Relaxed structures from a DFT study of interstitial H near the interface of SiO2 on Si0.75Ge0.25(110) strained to Si

They can include metastable forms and reference structures, such as a clean host or a free molecule. Learned potentials proposed many of the starting structures, and made any amorphous part.

A periodic cell (Ge24H7O73Si128, charge +1), relaxed in r2SCAN:
232
Lattice="10.8886 0 0 0 11.5491 0 -0.1192 0.8476 31.2664" pbc="T T T"
Si 8.358 1.716 0.534
Si 1.552 4.12 0.543
Si 6.602 4.225 0.538
Si 7.982 6.096 0.536
Si 1.458 0.307 0.626
Si 2.909 6.063 0.635
Si 1.481 7.904 0.616
Si 2.73 9.893 0.706
Si 6.675 0.111 0.787
Si 2.859 2.176 0.805
Si 8.114 9.835 0.805
Si 6.678 8.015 0.872
Si 0.052 4.14 2.441
Si 9.492 6.02 2.419
Si -0.004 0.29 2.517
Si 9.517 2.232 2.53
Ge 0.037 7.938 2.535
Si 4.121 5.97 2.637
Si 9.551 9.902 2.632
Si 5.388 0.211 2.725
Ge 5.511 3.985 2.665
Si 4.02 9.867 2.675
Si 4.052 2.121 2.779
Ge 5.422 7.947 2.84
Si 1.26 0.248 4.536
Si 8.178 2.171 4.501
Si 1.309 4.142 4.484
Si 2.737 5.993 4.548
Si 8.22 6.022 4.469
Si 6.802 0.263 4.59
Si 6.878 4.102 4.6
Si 1.35 7.899 4.562
Ge 2.671 9.877 4.615
Ge 8.202 9.879 4.61
Ge 2.638 2.178 4.651
Si 6.851 7.92 4.7
Si 9.52 6.062 6.446
Si -0.009 0.221 6.51
Si 5.471 0.236 6.539
Ge 9.497 2.145 6.495
Ge 0.006 4.129 6.493
Si 5.484 4.126 6.512
Si 4.098 6.02 6.489
Si 0.015 7.944 6.514
Ge 4.094 2.189 6.595
Si 5.447 7.949 6.582
Si 4.094 9.877 6.557
Si 9.549 9.86 6.571
Ge 8.143 6.047 8.41
Si 6.809 0.244 8.472
Ge 1.365 0.25 8.475
Si 2.719 2.205 8.536
Si 8.14 2.172 8.466
Si 1.352 4.091 8.483
Si 6.792 4.087 8.461
Ge 2.734 6.032 8.464
Si 1.353 7.976 8.463
Si 6.766 7.989 8.53
Si 2.753 9.855 8.499
Si 8.17 9.876 8.489
Si 9.499 2.176 10.394
Si -0.002 4.075 10.41
Ge 5.435 4.114 10.441
Si 4.091 6.072 10.426
Ge 9.553 6.051 10.398
Si 0.03 8.006 10.423
Si 9.527 9.888 10.414
Si -0.023 11.809 10.438
Ge 5.422 11.799 10.436
Si 4.031 2.19 10.468
Si 5.444 7.974 10.483
Si 4.048 9.849 10.472
Si 8.141 2.185 12.321
Si 2.69 2.183 12.397
Si 1.326 4.096 12.355
Si 6.792 4.089 12.41
Ge 8.146 6.048 12.391
Ge 2.687 6.057 12.351
Si 1.316 8.012 12.405
Si 6.755 7.987 12.441
Si 2.716 9.893 12.424
Ge 8.174 9.892 12.389
Si 1.354 11.8 12.361
Si 6.785 11.826 12.4
Si 4.064 2.174 14.31
Ge 9.524 2.215 14.254
Si 5.433 4.075 14.336
Si 0.013 4.151 14.305
Ge 4.105 6.066 14.337
Si 9.534 6.064 14.324
Si 5.421 11.824 14.324
Si -0.019 7.979 14.359
Si 5.429 8.033 14.398
Si 4.034 9.919 14.405
Si 9.493 9.865 14.382
Ge 0.024 11.782 14.352
Si 1.462 4.102 16.165
Ge 8.075 6.062 16.219
Si 2.79 2.175 16.273
Ge 8.195 2.197 16.266
Si 6.739 4.098 16.285
Si 2.737 6.035 16.277
Si 8.071 9.915 16.263
Si 6.745 11.831 16.265
Si 1.363 11.855 16.339
Ge 1.316 7.976 16.371
Si 6.681 8.028 16.399
Si 2.716 9.93 16.406
Si 0.19 4.204 18.081
Si 9.518 5.947 18.077
Si 4.118 2.199 18.236
Si 9.665 2.333 18.166
Si 4.034 5.998 18.229
Si 10.659 7.991 18.247
Si 9.407 9.985 18.167
Si 5.447 11.81 18.237
Si 5.457 4.123 18.277
Si -0.04 11.826 18.251
Si 5.27 7.967 18.382
Si 3.976 10.003 18.443
H 3.181 2.185 19.401
O 8.612 2.739 19.369
O 8.62 5.499 19.395
O 1.033 4.351 19.509
O 6.448 11.757 19.547
O 6.402 4.121 19.642
O 3.093 5.995 19.581
O 8.542 10.129 19.571
O 0.825 11.612 19.637
O 6.115 7.686 19.792
O 3.096 10.323 19.826
Si 7.989 4.114 19.962
Si 1.888 5.368 20.446
Si 0.249 7.955 20.528
Si 7.437 10.88 20.473
Si 1.718 10.692 20.624
O 0.987 6.585 21.008
O 1.028 9.288 21.043
H 9.807 7.978 21.166
Si 6.13 8.201 21.318
O 6.656 9.731 21.306
O 8.368 4.059 21.513
O 8.094 11.906 21.539
O 2.457 4.575 21.721
O 4.655 8.212 22.006
O 1.802 11.511 22.017
O 7.019 7.225 22.276
O 2.957 2.153 22.62
O 4.898 3.963 22.581
Si 3.298 3.725 22.774
Si 7.675 0.84 23.024
O 6.584 2.022 23.011
Si 8.727 4.596 22.973
O 9.205 6.153 22.998
Si 1.985 1.022 23.231
Si 8.13 7.278 23.466
Si 6.053 3.426 23.594
O 9.917 3.737 23.633
Si 4.484 8.339 23.611
O 8.448 8.873 23.658
O 8.985 1.272 23.841
O 7.322 4.413 23.784
O 6.992 11.159 23.786
O 0.644 1.7 23.862
O 3.255 9.305 23.968
H 0.415 9.595 24.081
Si 10.114 2.296 24.344
O 2.929 4.099 24.318
O 4.176 6.877 24.253
O 5.859 8.903 24.267
Si 7.253 9.713 24.41
O 2.67 11.782 24.47
O 0.816 9.885 24.903
O 7.839 6.827 25.02
Si 2.391 10.259 24.95
O 5.343 3.285 25.056
Si 3.908 3.825 25.588
Si 3.634 6.711 25.773
O 2.027 6.927 25.796
O 9.877 2.509 25.959
O 7.632 9.939 25.968
O 10.308 7.05 26.093
Si 8.798 6.492 26.277
O 4.044 5.253 26.354
O 3.277 2.697 26.548
O 8.92 4.891 26.521
O 2.84 10.078 26.497
H 6.775 0.733 26.557
O 4.319 7.875 26.659
Si 0.835 7.018 26.871
Si 6.8 10.886 26.999
O 5.309 10.319 27.118
Si 9.375 3.478 27.157
Si 4.047 9.349 27.275
O 8.146 7.22 27.566
O 1.328 1.341 27.77
O 1.041 8.293 27.833
Si 2.632 2.273 27.949
O 0.956 5.758 27.866
O 8.127 2.956 28.109
O 10.52 3.613 28.285
O 7.474 10.793 28.472
O 9.842 12.014 28.572
O 6.992 5.25 28.734
O 9.719 9.398 28.673
O 2.213 3.618 28.761
Si 0.857 4.496 28.835
O 3.674 1.419 28.866
Si 7.368 6.812 28.896
O 3.806 9.097 28.866
Si 0.531 12.115 28.94
O 5.706 2.976 29.02
Si 0.4 9.168 29.004
Si 7.106 3.717 29.084
O 5.957 7.563 29.051
O 1.127 10.616 29.077
Si 8.945 10.754 29.087
Si 4.734 2.035 29.907
Si 4.711 8.201 29.86
O 8.335 7.019 30.198
O 0.672 1.305 30.38
O 0.593 4.919 30.377
O 0.535 8.502 30.473
O 3.778 7.069 30.565
O 5.63 0.929 30.67
O 8.898 10.8 30.702
H 9.243 2.124 30.806
O 7.449 3.824 30.823
H 5.383 5.232 30.837
H 3.527 10.843 30.815
O 3.992 2.97 30.985
O 5.388 9.125 31

A periodic cell (Ge24H7O73Si128, charge +1), relaxed in r2SCAN:
232
Lattice="10.8886 0 0 0 11.5491 0 -0.1192 0.8476 31.2664" pbc="T T T"
O 7.566 1.101 0.44
Si 1.529 4.085 0.509
Si 1.481 0.316 0.601
Si 2.857 6.038 0.645
Si 7.977 6.035 0.574
Si 1.434 7.887 0.645
Si 2.914 2.18 0.731
Si 2.694 9.86 0.698
Si 6.699 7.936 0.834
Si 8.086 9.757 0.794
Si 6.501 11.429 0.762
Si 6.613 4.207 0.853
Si 8.095 2.489 1.014
Si 9.487 6.02 2.449
Si 0.024 0.268 2.509
Si 0.121 4.198 2.492
Ge 0.012 7.945 2.574
Si 9.522 9.909 2.619
Si 5.336 0.216 2.745
Si 9.681 2.267 2.665
Si 4.008 6.043 2.697
Si 3.978 9.869 2.68
Si 4.029 2.148 2.762
Ge 5.408 7.963 2.801
Ge 5.364 4.1 2.858
Si 8.15 2.197 4.537
Si 1.337 4.178 4.533
Si 8.209 6.041 4.493
Si 1.252 0.246 4.551
Si 6.782 0.271 4.587
Ge 2.621 2.184 4.643
Si 2.701 6.058 4.63
Si 1.296 7.931 4.616
Ge 2.656 9.876 4.638
Ge 8.186 9.891 4.606
Si 6.858 4.138 4.677
Si 6.827 7.935 4.683
Si 10.862 0.228 6.518
Si 5.467 0.252 6.548
Ge 9.486 2.159 6.526
Ge -0.009 4.148 6.51
Si 4.099 6.051 6.53
Si 9.501 6.078 6.471
Ge 4.081 2.197 6.592
Si 5.466 4.14 6.573
Si -0.023 7.97 6.557
Si 5.451 7.972 6.59
Si 4.091 9.891 6.566
Si 9.514 9.88 6.585
Ge 8.129 6.056 8.432
Ge 1.351 0.26 8.482
Si 6.793 0.257 8.487
Si 2.706 2.213 8.535
Si 8.124 2.183 8.496
Si 1.343 4.102 8.494
Si 6.78 4.098 8.504
Ge 2.72 6.049 8.487
Si 1.34 7.993 8.485
Si 6.762 8.003 8.54
Si 2.745 9.868 8.505
Si 8.154 9.894 8.506
Si 9.496 2.183 10.413
Si -0.007 4.083 10.421
Si 4.08 6.082 10.441
Ge 9.549 6.058 10.409
Si 0.02 8.016 10.44
Si 9.518 9.898 10.424
Si -0.029 11.815 10.448
Ge 5.409 11.809 10.446
Si 4.017 2.196 10.469
Ge 5.418 4.121 10.468
Si 5.434 7.983 10.487
Si 4.039 9.858 10.475
Si 8.134 2.19 12.337
Si 2.683 2.185 12.399
Si 1.324 4.099 12.361
Si 6.785 4.092 12.42
Ge 2.68 6.063 12.362
Ge 8.137 6.051 12.394
Si 1.311 8.018 12.415
Si 6.748 7.991 12.443
Si 2.71 9.898 12.423
Ge 8.164 9.897 12.394
Si 1.349 11.803 12.368
Si 6.778 11.832 12.405
Si 4.058 2.171 14.31
Ge 9.521 2.217 14.269
Si 5.426 4.073 14.337
Si 0.009 4.151 14.304
Ge 4.102 6.067 14.339
Si 9.533 6.063 14.317
Si 5.42 11.825 14.326
Si -0.027 7.981 14.362
Si 5.429 8.033 14.4
Si 4.034 9.919 14.393
Si 9.489 9.866 14.382
Ge 0.016 11.782 14.355
Si 1.455 4.1 16.162
Ge 8.082 6.054 16.207
Si 2.774 2.168 16.265
Ge 8.201 2.196 16.288
Si 6.74 4.093 16.273
Si 2.724 6.037 16.267
Si 8.083 9.912 16.269
Si 1.35 11.849 16.344
Si 6.758 11.829 16.258
Ge 1.304 7.975 16.372
Si 6.699 8.02 16.39
Si 2.709 9.924 16.378
Si 0.189 4.199 18.083
Si 9.518 5.944 18.069
Si 4.106 2.181 18.218
Si 9.666 2.331 18.201
Si 5.431 4.112 18.237
Si 4.031 5.998 18.203
Si 9.409 9.973 18.185
Si 5.451 11.803 18.214
Si 10.666 7.979 18.266
Si -0.035 11.814 18.276
Si 5.291 7.949 18.36
Si 4.007 9.974 18.375
H 3.18 2.167 19.39
O 8.63 2.761 19.412
O 8.595 5.51 19.372
O 1.05 4.346 19.497
O 6.438 11.75 19.533
O 6.376 4.109 19.594
O 3.091 6.019 19.554
O 8.518 10.107 19.572
O 0.863 11.585 19.637
O 6.097 7.686 19.795
O 3.131 10.261 19.753
Si 7.951 4.136 19.948
Si 1.916 5.354 20.433
Si 0.284 7.933 20.548
Si 7.419 10.874 20.47
Si 1.787 10.65 20.586
O 1.01 6.553 21.028
O 1.086 9.262 21.024
H 9.847 7.973 21.196
Si 6.098 8.207 21.32
O 6.628 9.737 21.309
O 8.224 4.149 21.515
O 8.082 11.905 21.521
O 2.538 4.527 21.66
O 2.015 11.476 21.945
O 4.618 8.225 21.997
O 6.983 7.231 22.286
O 3.15 2.123 22.593
O 4.988 4.02 22.598
Si 3.392 3.716 22.734
Si 7.716 0.854 23.015
O 6.621 2.033 23.03
Si 8.732 4.618 22.952
O 9.19 6.18 23.013
Si 2.127 1 23.143
O 9.996 3.742 23.416
Si 8.104 7.3 23.467
O 0.743 1.714 23.595
Si 6.106 3.435 23.629
Si 4.443 8.354 23.603
O 8.42 8.893 23.647
O 9.061 1.298 23.766
O 7.038 11.192 23.812
O 7.403 4.379 23.874
O 3.195 9.288 23.982
Si 10.249 2.313 24.137
O 4.133 6.884 24.231
O 5.816 8.951 24.239
O 2.945 4.091 24.258
Si 7.23 9.727 24.41
O 2.699 11.799 24.466
H 0.359 9.242 24.746
O 0.774 10.104 24.807
O 7.823 6.884 25.033
Si 2.373 10.287 24.956
O 5.341 3.287 25.066
Si 3.889 3.824 25.554
O 10.185 2.573 25.75
Si 3.611 6.715 25.757
O 2.004 6.959 25.847
O 7.581 9.91 25.981
O 10.297 7.225 26.111
Si 8.827 6.524 26.249
O 9.131 4.937 26.296
O 4.002 5.25 26.327
O 3.216 2.715 26.506
O 2.828 10.043 26.501
H 6.709 12.262 26.51
O 4.345 7.865 26.614
Si 9.478 3.474 26.884
Si 0.805 7.052 26.919
Si 6.76 10.885 26.996
O 5.277 10.311 27.171
Si 4.039 9.31 27.278
O 8.086 2.856 27.469
O 8.149 7.06 27.613
O 1.325 1.322 27.788
Si 2.607 2.293 27.922
O 0.836 5.764 27.878
O 1.039 8.301 27.907
O 10.422 3.592 28.21
O 7.448 10.838 28.466
O 9.818 12.032 28.572
O 2.135 3.628 28.723
O 7.044 4.99 28.681
O 9.68 9.412 28.68
O 3.707 1.482 28.797
Si 7.382 3.428 28.812
Si 0.752 4.467 28.811
Si 7.345 6.555 28.903
O 3.817 8.963 28.856
Si 0.501 12.131 28.958
O 6.011 2.654 29.11
O 5.915 7.286 29.055
Si 0.353 9.182 29.051
O 1.084 10.628 29.137
Si 8.913 10.78 29.086
Si 4.731 8.059 29.84
Si 4.788 1.959 29.888
H 8.338 3.315 29.951
O 8.279 6.792 30.23
O 0.621 1.341 30.393
O 0.513 4.854 30.373
O 0.444 8.514 30.523
O 3.785 6.993 30.626
O 8.863 10.838 30.701
O 5.37 12.259 30.74
H 3.485 10.706 30.803
O 4.046 2.985 30.903
H 5.639 4.856 30.93
O 5.46 9.027 30.911

A periodic cell (Ge24H7O73Si128, charge +1), relaxed in r2SCAN:
232
Lattice="10.8886 0 0 0 11.5491 0 -0.1192 0.8476 31.2664" pbc="T T T"
Si 1.491 4.112 0.542
Si 7.972 6.086 0.626
Si 1.506 0.328 0.746
Si 7.939 2.153 0.65
Si 2.866 6.041 0.674
Si 1.446 7.889 0.661
Si 2.711 9.873 0.675
Si 2.899 2.231 0.764
Si 6.69 4.136 0.817
Si 6.709 8.039 0.824
Si 8.079 9.94 0.791
Si 6.63 0.209 0.864
Si 9.483 2.216 2.478
Si 0.016 4.126 2.461
Si 9.486 6.026 2.465
Si 10.858 0.302 2.562
Ge 0.013 7.946 2.584
Si 9.527 9.908 2.618
Si 4.03 6.049 2.706
Si 3.975 9.92 2.683
Si 5.344 0.254 2.787
Si 4.037 2.183 2.79
Ge 5.407 4.122 2.794
Ge 5.389 8.006 2.774
Si 8.149 2.195 4.486
Si 1.281 4.164 4.495
Si 8.188 6.046 4.493
Si 1.245 0.273 4.573
Si 6.776 0.289 4.626
Si 2.671 6.046 4.602
Si 1.298 7.941 4.619
Ge 2.641 9.899 4.635
Ge 8.174 9.903 4.605
Ge 2.611 2.207 4.654
Si 6.845 4.13 4.658
Si 6.808 7.95 4.665
Si 10.841 0.246 6.527
Ge 9.461 2.173 6.493
Ge 10.861 4.154 6.498
Si 4.075 6.042 6.509
Si 9.485 6.089 6.467
Si 5.451 0.257 6.569
Ge 4.073 2.209 6.6
Si 5.464 4.145 6.56
Si 5.428 7.97 6.571
Si 10.856 7.977 6.555
Si 4.077 9.898 6.565
Si 9.505 9.887 6.582
Ge 8.118 6.061 8.43
Ge 1.341 0.266 8.483
Si 6.785 0.264 8.498
Si 2.694 2.221 8.538
Si 8.117 2.19 8.478
Si 1.328 4.108 8.484
Si 6.769 4.103 8.498
Ge 2.711 6.049 8.478
Si 1.331 7.994 8.482
Si 6.743 8.004 8.526
Si 2.731 9.872 8.504
Si 8.139 9.896 8.501
Si 9.484 2.186 10.4
Si -0.018 4.085 10.415
Si 4.071 6.083 10.435
Ge 9.538 6.061 10.406
Si 0.012 8.017 10.438
Si 9.509 9.898 10.418
Si -0.041 11.818 10.447
Si 4.008 2.201 10.471
Ge 5.411 4.123 10.465
Si 5.424 7.985 10.481
Si 4.031 9.861 10.472
Ge 5.4 11.813 10.452
Si 8.129 2.189 12.329
Si 2.675 2.185 12.402
Si 1.315 4.099 12.357
Si 6.779 4.092 12.419
Ge 2.672 6.062 12.359
Ge 8.13 6.051 12.392
Si 1.305 8.017 12.413
Si 6.741 7.99 12.437
Si 2.703 9.898 12.423
Ge 8.158 9.897 12.391
Si 1.341 11.803 12.367
Si 6.773 11.832 12.408
Si 4.054 2.169 14.311
Ge 9.516 2.213 14.262
Si 0.005 4.148 14.303
Si 5.423 4.07 14.339
Ge 4.098 6.063 14.336
Si 9.527 6.06 14.316
Si 5.416 11.822 14.33
Si -0.031 7.978 14.361
Si 5.423 8.03 14.396
Si 4.029 9.917 14.394
Si 9.484 9.864 14.379
Ge 0.013 11.779 14.357
Si 1.455 4.095 16.16
Ge 8.077 6.051 16.208
Si 2.776 2.164 16.27
Ge 8.196 2.188 16.28
Si 6.738 4.088 16.277
Si 2.728 6.031 16.27
Si 8.077 9.906 16.266
Si 1.353 11.844 16.346
Si 6.75 11.822 16.266
Ge 1.308 7.968 16.368
Si 6.692 8.016 16.388
Si 2.711 9.919 16.384
Si 0.187 4.191 18.076
Si 9.517 5.938 18.065
Si 4.108 2.176 18.226
Si 9.664 2.322 18.188
Si 5.439 4.104 18.249
Si 4.034 5.988 18.209
Si 9.412 9.965 18.174
Si 5.447 11.792 18.227
Si 10.669 7.972 18.257
Si -0.036 11.808 18.272
Si 5.293 7.941 18.366
Si 3.999 9.965 18.393
H 3.179 2.163 19.397
O 8.624 2.747 19.398
O 8.6 5.503 19.372
O 1.044 4.336 19.496
O 6.437 11.735 19.547
O 6.383 4.106 19.611
O 3.096 5.999 19.563
O 8.527 10.097 19.565
O 0.848 11.577 19.646
O 6.121 7.673 19.791
O 3.111 10.244 19.772
Si 7.963 4.125 19.946
Si 1.911 5.339 20.432
Si 0.272 7.916 20.54
Si 7.431 10.859 20.468
Si 1.764 10.636 20.595
O 1.01 6.544 21.026
O 1.051 9.254 21.047
H 9.832 7.942 21.181
Si 6.126 8.187 21.318
O 6.655 9.717 21.316
O 8.275 4.123 21.508
O 8.104 11.886 21.52
O 2.52 4.507 21.666
O 4.642 8.206 21.987
O 1.965 11.45 21.974
O 7.006 7.214 22.294
O 3.129 2.1 22.595
O 4.979 3.988 22.579
Si 3.382 3.693 22.73
Si 7.721 0.834 23.009
O 6.633 2.017 23.014
Si 8.746 4.602 22.954
O 9.208 6.162 23.026
Si 2.115 0.981 23.164
O 9.992 3.721 23.461
Si 8.119 7.276 23.485
O 0.737 1.685 23.649
Si 6.11 3.42 23.605
Si 4.462 8.332 23.59
O 8.438 8.871 23.665
O 9.062 1.267 23.78
O 7.397 4.375 23.845
O 7.037 11.17 23.799
O 3.225 9.284 23.965
H 0.38 9.651 24.135
Si 10.236 2.29 24.175
O 4.134 6.862 24.209
O 5.833 8.922 24.238
O 2.954 4.066 24.261
Si 7.239 9.71 24.409
O 2.697 11.765 24.475
O 5.361 3.275 25.049
O 7.826 6.85 25.046
O 0.812 9.91 24.952
Si 2.397 10.245 24.969
Si 3.916 3.815 25.545
Si 3.625 6.704 25.741
O 10.152 2.528 25.791
O 2.025 6.965 25.849
O 7.585 9.917 25.98
O 10.285 7.147 26.127
O 9.072 4.876 26.342
O 4.02 5.241 26.315
Si 8.81 6.475 26.277
H 6.685 0.72 26.486
O 3.267 2.7 26.511
O 2.851 10.022 26.515
O 4.389 7.854 26.573
Si 9.484 3.44 26.946
Si 0.811 7.066 26.901
Si 6.755 10.896 26.982
O 5.287 10.3 27.184
Si 4.068 9.274 27.275
O 8.169 2.785 27.649
O 8.13 7.026 27.634
O 1.411 1.32 27.812
Si 2.692 2.313 27.945
O 0.893 5.79 27.884
O 1.009 8.326 27.892
O 10.51 3.578 28.21
O 7.449 10.876 28.45
O 9.841 12.019 28.478
O 2.188 3.639 28.728
O 9.671 9.431 28.719
O 3.778 1.512 28.837
Si 0.812 4.495 28.805
O 3.856 8.875 28.836
Si 0.509 12.081 28.849
Si 7.521 3.342 29.024
O 7.455 4.939 28.986
Si 7.443 6.546 29.003
O 5.999 2.832 29.143
O 5.923 7.111 29.09
Si 0.341 9.165 29.069
Si 8.903 10.805 29.08
O 1.089 10.627 29.174
Si 4.768 7.976 29.836
Si 4.829 2.065 29.935
O 8.412 2.871 30.333
O 8.331 7.017 30.29
O 0.45 1.358 30.389
H 10.534 1.917 30.433
O 0.539 4.848 30.365
O 0.46 8.508 30.532
O 3.777 6.975 30.644
O 8.875 10.975 30.682
O 5.503 0.888 30.808
O 5.511 8.999 30.844
H 3.516 10.789 30.789
O 3.998 3.052 30.914
H 5.592 5.02 30.971

A periodic cell (Ge24H7O73Si128, charge +1), relaxed in r2SCAN:
232
Lattice="10.8886 0 0 0 11.5491 0 -0.1192 0.8476 31.2664" pbc="T T T"
Si 1.508 4.113 0.51
Si 1.51 0.337 0.587
Si 7.995 2.217 0.608
Si 2.876 6.044 0.643
Si 8.001 6.043 0.61
Si 1.478 7.904 0.63
Si 2.898 2.227 0.745
Si 2.733 9.891 0.668
Si 6.681 4.139 0.825
Si 6.692 7.952 0.815
Si 8.289 9.647 0.804
Si 6.442 0.51 0.927
H 7.28 10.78 1.268
Si 0.042 4.12 2.441
Si 0.042 0.312 2.484
Si 9.519 2.2 2.453
Si 9.511 6.017 2.459
Ge 0.095 7.898 2.59
Si 4.023 6.07 2.691
Si 3.974 9.912 2.667
Si 9.66 9.884 2.651
Si 3.976 2.256 2.799
Ge 5.404 4.147 2.804
Ge 5.402 8.016 2.785
Si 5.237 0.312 2.86
Si 1.246 0.275 4.54
Si 8.168 2.206 4.454
Si 1.272 4.181 4.498
Si 8.211 6.045 4.486
Si 6.794 0.303 4.603
Si 2.694 6.041 4.608
Si 1.332 7.931 4.641
Ge 2.654 9.903 4.63
Ge 8.19 9.901 4.569
Ge 2.585 2.226 4.675
Si 6.859 4.137 4.652
Si 6.834 7.944 4.658
Si 10.853 0.249 6.502
Ge 9.471 2.177 6.473
Ge 10.861 4.166 6.5
Si 4.098 6.039 6.508
Si 9.49 6.098 6.469
Si 5.47 0.258 6.555
Ge 4.085 2.21 6.591
Si 5.483 4.143 6.557
Si 5.442 7.974 6.562
Si 10.862 7.984 6.554
Si 4.092 9.901 6.556
Si 9.511 9.897 6.564
Ge 8.122 6.067 8.427
Ge 1.347 0.269 8.465
Si 6.796 0.269 8.489
Si 2.705 2.222 8.529
Si 8.131 2.191 8.464
Si 1.34 4.111 8.476
Si 6.782 4.102 8.495
Ge 2.721 6.054 8.47
Si 1.341 8 8.477
Si 6.751 8.01 8.521
Si 2.742 9.878 8.493
Si 8.148 9.9 8.488
Si 9.496 2.189 10.389
Si -0.007 4.088 10.406
Si 4.079 6.088 10.428
Ge 9.548 6.064 10.399
Si 0.022 8.021 10.432
Si 9.518 9.901 10.406
Si -0.03 11.821 10.434
Ge 5.407 11.818 10.442
Si 4.014 2.204 10.465
Ge 5.418 4.126 10.457
Si 5.429 7.991 10.473
Si 4.037 9.867 10.464
Si 8.137 2.194 12.317
Si 1.323 4.104 12.349
Si 2.681 2.189 12.394
Si 6.786 4.096 12.411
Ge 2.681 6.066 12.352
Ge 8.137 6.055 12.383
Si 1.312 8.021 12.407
Si 6.748 7.995 12.428
Si 2.71 9.902 12.414
Ge 8.165 9.901 12.38
Si 1.347 11.807 12.357
Si 6.78 11.836 12.397
Si 4.06 2.173 14.302
Ge 9.523 2.219 14.251
Si 5.429 4.074 14.33
Si 0.011 4.154 14.294
Ge 4.104 6.068 14.331
Si 9.533 6.065 14.307
Ge 0.018 11.784 14.346
Si 5.422 11.827 14.319
Si -0.025 7.982 14.354
Si 5.43 8.035 14.388
Si 4.035 9.922 14.384
Si 9.489 9.868 14.37
Si 1.459 4.101 16.152
Ge 8.082 6.056 16.198
Si 2.779 2.169 16.26
Ge 8.204 2.195 16.27
Si 6.744 4.093 16.268
Si 2.729 6.037 16.264
Si 8.083 9.911 16.257
Si 1.355 11.85 16.335
Si 6.759 11.829 16.251
Ge 1.309 7.974 16.363
Si 6.697 8.021 16.381
Si 2.713 9.924 16.372
Si 0.191 4.197 18.071
Si 9.521 5.943 18.056
Si 4.112 2.182 18.213
Si 9.67 2.327 18.181
Si 5.442 4.11 18.238
Si 4.035 5.992 18.205
Si 9.414 9.972 18.17
Si 5.452 11.8 18.207
Si 10.669 7.978 18.253
Si -0.031 11.813 18.266
Si 5.292 7.947 18.357
Si 4.006 9.974 18.374
H 3.185 2.169 19.385
O 8.626 2.755 19.387
O 8.598 5.509 19.358
O 1.048 4.341 19.488
O 6.438 11.741 19.528
O 6.384 4.11 19.6
O 3.103 5.996 19.562
O 8.524 10.105 19.558
O 0.86 11.585 19.633
O 6.11 7.681 19.786
O 3.13 10.266 19.753
Si 7.964 4.131 19.937
Si 1.914 5.343 20.431
Si 0.284 7.928 20.535
Si 7.426 10.869 20.458
Si 1.783 10.648 20.584
O 1.012 6.55 21.016
O 1.084 9.257 21.016
H 9.847 7.966 21.182
Si 6.111 8.2 21.313
O 6.647 9.727 21.304
O 8.275 4.133 21.498
O 8.091 11.905 21.505
O 2.511 4.513 21.67
O 4.626 8.222 21.98
O 1.996 11.466 21.952
O 6.987 7.224 22.288
O 3.133 2.108 22.602
O 4.969 4.008 22.582
Si 3.375 3.701 22.738
Si 8.743 4.613 22.945
Si 7.711 0.852 22.996
O 6.618 2.032 23.006
O 9.196 6.177 23.015
Si 2.112 0.985 23.156
O 9.993 3.737 23.448
Si 8.101 7.286 23.477
O 0.731 1.698 23.617
Si 6.102 3.436 23.603
Si 4.442 8.347 23.584
O 8.418 8.879 23.662
O 9.048 1.292 23.763
O 7.393 4.387 23.835
O 7.028 11.184 23.779
O 3.193 9.281 23.961
Si 10.235 2.3 24.157
O 4.123 6.874 24.207
O 5.811 8.945 24.228
O 2.945 4.072 24.268
Si 7.222 9.727 24.397
O 2.688 11.781 24.477
H 0.382 9.206 24.657
O 0.775 10.064 24.826
O 7.818 6.859 25.04
Si 2.374 10.263 24.955
O 5.358 3.297 25.05
Si 3.909 3.824 25.554
Si 3.625 6.722 25.743
O 10.157 2.537 25.771
O 2.027 7.018 25.864
O 7.56 9.942 25.968
O 10.301 7.151 26.084
O 9.077 4.883 26.315
O 4.002 5.256 26.317
Si 8.821 6.478 26.253
H 6.616 0.743 26.412
O 3.281 2.705 26.526
O 2.843 10.007 26.496
O 4.408 7.863 26.57
Si 9.481 3.441 26.924
Si 0.803 7.054 26.913
Si 6.729 10.939 26.953
O 5.279 10.316 27.209
Si 4.065 9.283 27.266
O 8.144 2.795 27.594
O 8.176 7.041 27.624
O 1.385 1.313 27.776
Si 2.654 2.293 27.935
O 0.901 5.762 27.858
O 0.932 8.31 27.913
O 10.48 3.594 28.198
O 7.449 10.988 28.407
O 9.862 12.082 28.532
O 2.176 3.628 28.73
O 3.735 1.488 28.85
Si 0.797 4.476 28.801
O 3.844 8.875 28.829
O 9.617 9.483 28.771
O 7.391 4.95 28.914
Si 0.538 12.146 28.942
O 5.945 2.832 29.046
Si 7.468 3.352 28.952
Si 7.45 6.55 28.968
O 5.947 7.153 29.06
Si 0.3 9.207 29.072
O 1.079 10.628 29.126
Si 8.892 10.899 29.06
Si 4.778 7.987 29.812
Si 4.807 2.082 29.888
O 8.315 2.899 30.282
O 0.54 4.893 30.348
O 8.342 6.97 30.275
O 0.657 1.352 30.376
O 3.822 6.97 30.64
O 0.415 8.557 30.55
O 8.76 11.062 30.681
O 5.546 0.947 30.808
O 5.532 9.008 30.827
H 3.57 10.751 30.803
O 4.039 3.063 30.924
H 5.611 5.025 30.957
